Relaxed crystal structures

Cs2AgAuBr6 (I4/mmm), relaxed in r2SCAN+rVV10:
{"group": "I4/mmm", "cell": {"a": 7.582, "c": 11.425}, "sites": [["Cs", "4d", 0, 0.5, 0.25], ["Au", "2a", 0, 0, 0], ["Ag", "2b", 0, 0, 0.5], ["Br", "8h", 0.2322, 0.2322, 0], ["Br", "4e", 0, 0, 0.2792]]}

AgPd2Br5 (C2/c), relaxed in r2SCAN+rVV10:
{"group": "C2/c", "cell": {"a": 12.592, "b": 8.548, "c": 7.964, "beta": 98.75}, "sites": [["Pd", "4a", 0, 0, 0], ["Pd", "4c", 0.25, 0.25, 0], ["Ag", "4e", 0, 0.5211, 0.75], ["Br", "4e", 0, 0.1737, 0.75], ["Br", "8f", 0.1246, 0.1675, 0.1844], ["Br", "8f", 0.1673, 0.5127, 0.9911]]}

AgPd2Br5 (Fdd2), no spin, relaxed in r2SCAN+rVV10:
{"group": "Fdd2", "cell": {"a": 24.632, "b": 5.713, "c": 12.165}, "sites": [["Pd", "16b", 0.0772, 0.0957, 0.85], ["Ag", "8a", 0, 0, 0.3717], ["Br", "8a", 0, 0, -0.0225], ["Br", "16b", 0.1447, 0.2002, 0.7101], ["Br", "16b", 0.0545, 0.767, 0.7314]]}

AgPd2Br5 (Fdd2), no spin, relaxed in r2SCAN+rVV10:
{"group": "Fdd2", "cell": {"a": 23.343, "b": 5.694, "c": 12.245}, "sites": [["Pd", "16b", 0.0772, 0.0837, 0.85], ["Ag", "8a", 0, 0, 0.5809], ["Br", "8a", 0, 0, -0.0179], ["Br", "16b", 0.1463, 0.1906, 0.7079], ["Br", "16b", 0.0511, 0.7377, 0.7429]]}

AgRhRuBr6 (Fdd2), relaxed in r2SCAN+rVV10:
{"group": "Fdd2", "cell": {"a": 7.71, "b": 10.628, "c": 22.07}, "sites": [["Ag", "8a", 0, 0, 0.079], ["Ru", "8a", 0, 0, 0.585], ["Rh", "8a", 0, 0, 0.4171], ["Br", "16b", 0.2208, 0.001, 0.501], ["Br", "16b", 0.9849, 0.2361, 0.4148], ["Br", "16b", 0.0135, 0.2368, 0.5895]]}

AgMgRhBr6 (Fdd2), relaxed in r2SCAN+rVV10:
{"group": "Fdd2", "cell": {"a": 7.741, "b": 10.894, "c": 22.462}, "sites": [["Ag", "8a", 0, 0, 0.079], ["Mg", "8a", 0, 0, 0.5861], ["Rh", "8a", 0, 0, 0.4186], ["Br", "16b", 0.2271, -0.0049, 0.4986], ["Br", "16b", 0.9972, 0.2298, 0.4181], ["Br", "16b", 0.0161, 0.2445, 0.5921]]}

AgAuBr4 (I4/mcm), relaxed in r2SCAN+rVV10:
{"group": "I4/mcm", "cell": {"a": 7.083, "c": 12.896}, "sites": [["Ag", "4a", 0, 0, 0.25], ["Au", "4d", 0, 0.5, 0], ["Br", "16l", 0.1773, 0.6773, 0.1324]]}

AgAuBr4 (C2/c), relaxed in r2SCAN+rVV10:
{"group": "C2/c", "cell": {"a": 13.146, "b": 4.084, "c": 12.066, "beta": 94.02}, "sites": [["Au", "4c", 0.25, 0.25, 0], ["Ag", "4e", 0, 0.2317, 0.25], ["Br", "8f", 0.0799, 0.704, 0.3996], ["Br", "8f", 0.1709, 0.9635, 0.1505]]}

AgAuBr3Cl (Cc), relaxed in r2SCAN+rVV10:
{"group": "Cc", "cell": {"a": 12.696, "b": 3.98, "c": 12.202, "beta": 90.51}, "sites": [["Au", "4a", 0.25, 0.2574, 0], ["Ag", "4a", 0.9927, 0.3219, 0.2379], ["Br", "4a", 0.0786, 0.732, 0.4069], ["Cl", "4a", 0.9131, 0.7463, 0.0918], ["Br", "4a", 0.1656, 0.9874, 0.1574], ["Br", "4a", 0.8328, 0.9744, 0.3411]]}

AgAuBr4 (Ibam), no spin, relaxed in r2SCAN+rVV10:
{"group": "Ibam", "cell": {"a": 6.535, "b": 7.825, "c": 12.97}, "sites": [["Ag", "4a", 0, 0, 0.25], ["Au", "4d", 0.5, 0, 0], ["Br", "16k", 0.203, 0.3476, 0.1312]]}

AgAuBr4 (C2/c), relaxed in r2SCAN+rVV10:
{"group": "C2/c", "cell": {"a": 15.936, "b": 4.142, "c": 12.123, "beta": 123.82}, "sites": [["Ag", "4e", 0, 0.2247, 0.25], ["Au", "4c", 0.25, 0.25, 0], ["Br", "8f", 0.0824, 0.2009, 0.9644], ["Br", "8f", 0.1771, 0.4309, 0.2952]]}

AgAuBr3Cl (Cc), no spin, relaxed in r2SCAN+rVV10:
{"group": "Cc", "cell": {"a": 15.716, "b": 4.11, "c": 11.864, "beta": 123.25}, "sites": [["Ag", "4a", 0.004, 0.2393, 0.25], ["Au", "4a", 0.2509, 0.2544, 0.0003], ["Br", "4a", 0.0819, 0.2017, 0.9644], ["Br", "4a", 0.9205, 0.1965, 0.5358], ["Cl", "4a", 0.1811, 0.4327, 0.305], ["Br", "4a", 0.8224, 0.4351, 0.2064]]}

AgAuBr3Cl (Cc), relaxed in r2SCAN+rVV10:
{"group": "Cc", "cell": {"a": 15.716, "b": 4.11, "c": 11.864, "beta": 123.24}, "sites": [["Ag", "4a", 0.004, 0.2394, 0.25], ["Au", "4a", 0.2509, 0.2544, 0.0003], ["Br", "4a", 0.0819, 0.2016, 0.9644], ["Br", "4a", 0.9205, 0.1964, 0.5358], ["Cl", "4a", 0.181, 0.4327, 0.305], ["Br", "4a", 0.8224, 0.4351, 0.2064]]}

AgAuBr3Cl (Cc), relaxed in r2SCAN+rVV10:
{"group": "Cc", "cell": {"a": 15.877, "b": 4.102, "c": 12.019, "beta": 124.17}, "sites": [["Ag", "4a", 0, 0.2188, 0.254], ["Au", "4a", 0.2488, 0.2541, -0.0057], ["Cl", "4a", 0.0891, 0.2003, 0.9598], ["Br", "4a", 0.9155, 0.1901, 0.5294], ["Br", "4a", 0.1724, 0.4305, 0.2852], ["Br", "4a", 0.8248, 0.4441, 0.2049]]}

AgAuBr3Cl (C2), relaxed in r2SCAN+rVV10:
{"group": "C2", "cell": {"a": 15.729, "b": 4.112, "c": 11.879, "beta": 123.34}, "sites": [["Ag", "2a", 0, 0.235, 0], ["Ag", "2b", 0, 0.7679, 0.5], ["Au", "4c", 0.2513, 0.2328, 0.7557], ["Br", "4c", 0.0823, 0.1835, 0.7201], ["Br", "4c", 0.9203, 0.7834, 0.7901], ["Cl", "4c", 0.1789, 0.4199, 0.05], ["Br", "4c", 0.8212, 0.5514, 0.4512]]}
